Relaxed crystal structures

AlTaO4 (I41/a), relaxed in r2SCAN:
{"group": "I4_1/a", "origin": 2, "cell": {"a": 4.763, "c": 10.13}, "sites": [["Al", "4a", 0, 0.25, 0.125], ["Ta", "4b", 0, 0.25, 0.625], ["O", "16f", 0.1849, 0.9724, 0.2041]]}
